Relaxed structures: AuSb2 with Ni on 2 of 8 Au sites

The cell and atoms relaxed within their starting symmetry. The learned potential PET-MAD chose the sites of any additives.

The crystal (Au3NiSb8), relaxed in r2SCAN:
{"group": "R-3", "cell": {"a": 9.342, "c": 11.468}, "sites": [["Au", "9d", 0, 0.5, 0.5], ["Ni", "3b", 0, 0, 0.5], ["Sb", "6c", 0, 0, 0.1238], ["Sb", "18f", 0.0019, 0.7643, 0.3809]]}
